Relaxed structures: R-3 La4Ti3O12(01-12) on R3m MoS2(0001)

1 cell of La4Ti3O12(01-12) on 6 of MoS2(0001), with [2-1-10] along [10-10]; the film is strained by +2.9% and −0.8% in the plane and −0.6% along its normal. The learned potential PET-MAD placed the film on the substrate, for up to three pairs of terminations. DFT then relaxed up to 6 Å on each side of the interface, with the rest of the substrate held and the rest of the film rigid, and the same atoms of each slab alone.

The interface (16 La, 24 Mo, 48 O, 48 S and 12 Ti atoms), relaxed in r2SCAN+rVV10:
148
Lattice="0 5.5037 0 -9.5327 0 0 0 0 56" pbc="T T F"
S -7.946 0.926 7.505
S -4.768 0.926 7.505
S -1.591 0.926 7.505
S -6.357 3.678 7.505
S -3.18 3.678 7.505
S -0.002 3.678 7.505
Mo -6.358 0.008 9.059
Mo -3.18 0.008 9.059
Mo -0.003 0.008 9.059
Mo -7.946 2.76 9.059
Mo -4.769 2.76 9.059
Mo -1.591 2.76 9.059
S -7.946 0.927 10.613
S -4.768 0.927 10.613
S -1.591 0.927 10.613
S -6.357 3.679 10.613
S -3.179 3.679 10.613
S -0.002 3.679 10.613
S -6.355 0 13.648
S -3.178 0 13.648
S 0 0 13.648
S -7.944 2.752 13.648
S -4.766 2.752 13.648
S -1.589 2.752 13.648
Mo -6.355 1.835 15.203
Mo -3.178 1.835 15.203
Mo 0 1.835 15.203
Mo -7.944 4.586 15.203
Mo -4.766 4.586 15.203
Mo -1.589 4.586 15.203
S -6.355 0 16.758
S -3.178 0 16.758
S 0 0 16.758
S -7.944 2.752 16.758
S -4.766 2.752 16.758
S -1.589 2.752 16.758
S -6.355 1.835 19.851
S -3.178 1.835 19.851
S 0 1.835 19.851
S -7.944 4.586 19.851
S -4.766 4.586 19.851
S -1.589 4.586 19.851
Mo -7.944 0.917 21.405
Mo -4.766 0.917 21.405
Mo -1.589 0.917 21.405
Mo -6.355 3.669 21.405
Mo -3.178 3.669 21.405
Mo 0 3.669 21.405
S -6.355 1.835 22.96
S -3.178 1.835 22.96
S 0 1.835 22.96
S -7.944 4.586 22.96
S -4.766 4.586 22.96
S -1.589 4.586 22.96
S -7.909 0.873 26.036
S -4.731 0.872 26.017
S -1.533 0.872 26.03
S -9.484 3.625 26.034
S -6.325 3.621 26.029
S -3.129 3.624 26.017
Mo -7.907 2.703 27.596
Mo -4.725 2.71 27.569
Mo -1.538 2.711 27.581
Mo -9.485 5.449 27.594
Mo -6.319 5.455 27.578
Mo -3.134 5.462 27.563
S -4.736 0.877 29.112
S -1.542 0.874 29.139
S -6.307 3.622 29.142
S -3.134 3.621 29.113
S -7.894 0.866 29.153
S -9.493 3.617 29.158
O -3.614 2.183 31.689
La -3.227 5.287 31.83
O -8.151 3.736 32.04
O -5.524 5.34 32.218
La -6.208 2.25 32.269
O -8.296 1.046 32.508
O -1.388 3.786 32.583
Ti -9.208 4.975 32.702
O -1.454 0.9 33.121
Ti -2.58 2.47 33.268
O -3.767 3.982 33.732
O -4.002 1.105 34.068
Ti -5.441 5.082 34.083
O -6.393 3.476 34.223
La -8.838 2.271 34.539
O -9.098 4.704 34.506
O -6.654 0.82 34.745
O -2.035 2.663 35.187
La -2.027 5.128 35.279
La -4.897 2.338 35.932
O -4.857 4.798 36.027
O -0.286 1.116 36.427
O -7.402 2.693 36.695
La -7.681 5.08 36.655
O -0.498 3.941 36.989
O -2.902 0.829 37.234
Ti -1.474 2.355 37.161
O -3.078 3.595 37.753
Ti -4.313 5.105 37.841
O -5.547 1.119 37.935
O -5.727 3.879 38.448
Ti -7.153 2.349 38.521
O -8.13 0.764 38.695
O -1.242 2.001 38.992
La -0.931 5.102 39.044
O -8.332 3.56 39.29
La -3.718 2.349 39.75
O -3.884 5.426 39.725
O -6.453 2.031 40.44
La -6.626 5.104 40.409
O -2.006 3.896 40.876
La -9.414 2.353 41.118
O -9.098 5.454 41.172
O -2.208 1.189 41.47
Ti -3.184 5.106 41.643
O -4.612 3.581 41.715
O -4.788 0.843 42.234
Ti -6.023 2.353 42.322
O -7.257 3.871 42.417
O -7.437 1.127 42.93
Ti -8.863 5.101 43.003
O -0.307 3.516 43.176
La -2.641 2.35 43.525
O -2.952 4.753 43.474
O -0.531 0.837 43.72
O -5.479 2.654 44.141
La -5.427 5.119 44.222
La -8.33 2.32 44.881
O -8.35 4.792 44.992
O -3.691 1.124 45.453
O -1.213 2.736 45.63
La -1.482 5.169 45.638
O -3.978 3.982 45.932
O -6.346 0.828 46.087
Ti -4.918 2.385 46.076
O -6.61 3.445 46.431
Ti -7.753 4.975 46.904
O -8.868 1.064 47.06
Ti -1.132 2.499 47.448
O -8.961 3.674 47.591
O -2.048 0.94 47.663
La -4.097 5.257 47.87
O -4.856 2.118 47.958
O -2.182 3.784 47.995
La -7.132 2.145 48.331
O -6.748 5.282 48.505

The strained slab of R-3 La4Ti3O12(01-12) alone (16 La, 48 O and 12 Ti atoms), relaxed in r2SCAN+rVV10:
76
Lattice="0 5.5037 0 -9.5327 0 0 0 0 30.24" pbc="T T F"
O -3.576 2.149 6.692
La -3.187 5.253 6.857
O -8.115 3.643 7.174
O -5.471 5.297 7.235
La -6.166 2.185 7.343
O -8.255 0.973 7.535
O -1.361 3.761 7.609
Ti -9.169 4.914 7.752
O -1.439 0.871 8.151
Ti -2.56 2.437 8.286
O -3.718 3.98 8.749
O -3.989 1.101 9.08
Ti -5.4 5.045 9.117
O -6.337 3.446 9.277
La -8.812 2.234 9.56
O -9.078 4.673 9.563
O -6.62 0.789 9.761
O -2.015 2.635 10.218
La -1.997 5.095 10.318
La -4.859 2.307 10.978
O -4.81 4.774 11.053
O -0.26 1.088 11.463
O -7.374 2.662 11.729
La -7.661 5.047 11.686
O -0.47 3.911 12.024
Ti -1.446 2.325 12.196
O -2.874 0.799 12.269
O -3.05 3.565 12.788
Ti -4.285 5.075 12.876
O -5.519 1.089 12.97
O -5.699 3.849 13.483
Ti -7.125 2.319 13.556
O -8.102 0.734 13.73
O -1.214 1.971 14.027
La -0.903 5.072 14.079
O -8.303 3.53 14.325
La -3.69 2.319 14.784
O -3.856 5.396 14.759
La -6.598 5.074 15.444
O -6.425 2.001 15.475
O -1.978 3.866 15.911
La -9.386 2.323 16.153
O -9.07 5.424 16.207
O -2.18 1.159 16.505
Ti -3.156 5.077 16.677
O -4.583 3.551 16.75
O -4.76 0.813 17.269
Ti -5.995 2.324 17.357
O -7.229 3.841 17.452
O -7.409 1.097 17.964
Ti -8.835 5.071 18.038
O -0.28 3.486 18.211
O -2.924 4.723 18.508
La -2.613 2.32 18.56
O -0.503 0.807 18.755
O -5.451 2.624 19.176
La -5.399 5.089 19.257
La -8.302 2.29 19.916
O -8.322 4.762 20.026
O -3.663 1.094 20.488
O -1.185 2.706 20.665
La -1.454 5.139 20.673
O -3.95 3.952 20.967
O -6.318 0.798 21.122
Ti -4.89 2.355 21.111
O -6.582 3.415 21.466
Ti -7.725 4.945 21.939
O -8.84 1.034 22.095
Ti -1.104 2.469 22.483
O -8.933 3.644 22.626
O -2.02 0.91 22.698
La -4.069 5.227 22.904
O -4.828 2.087 22.993
O -2.154 3.754 23.03
La -7.104 2.115 23.366
O -6.72 5.252 23.54
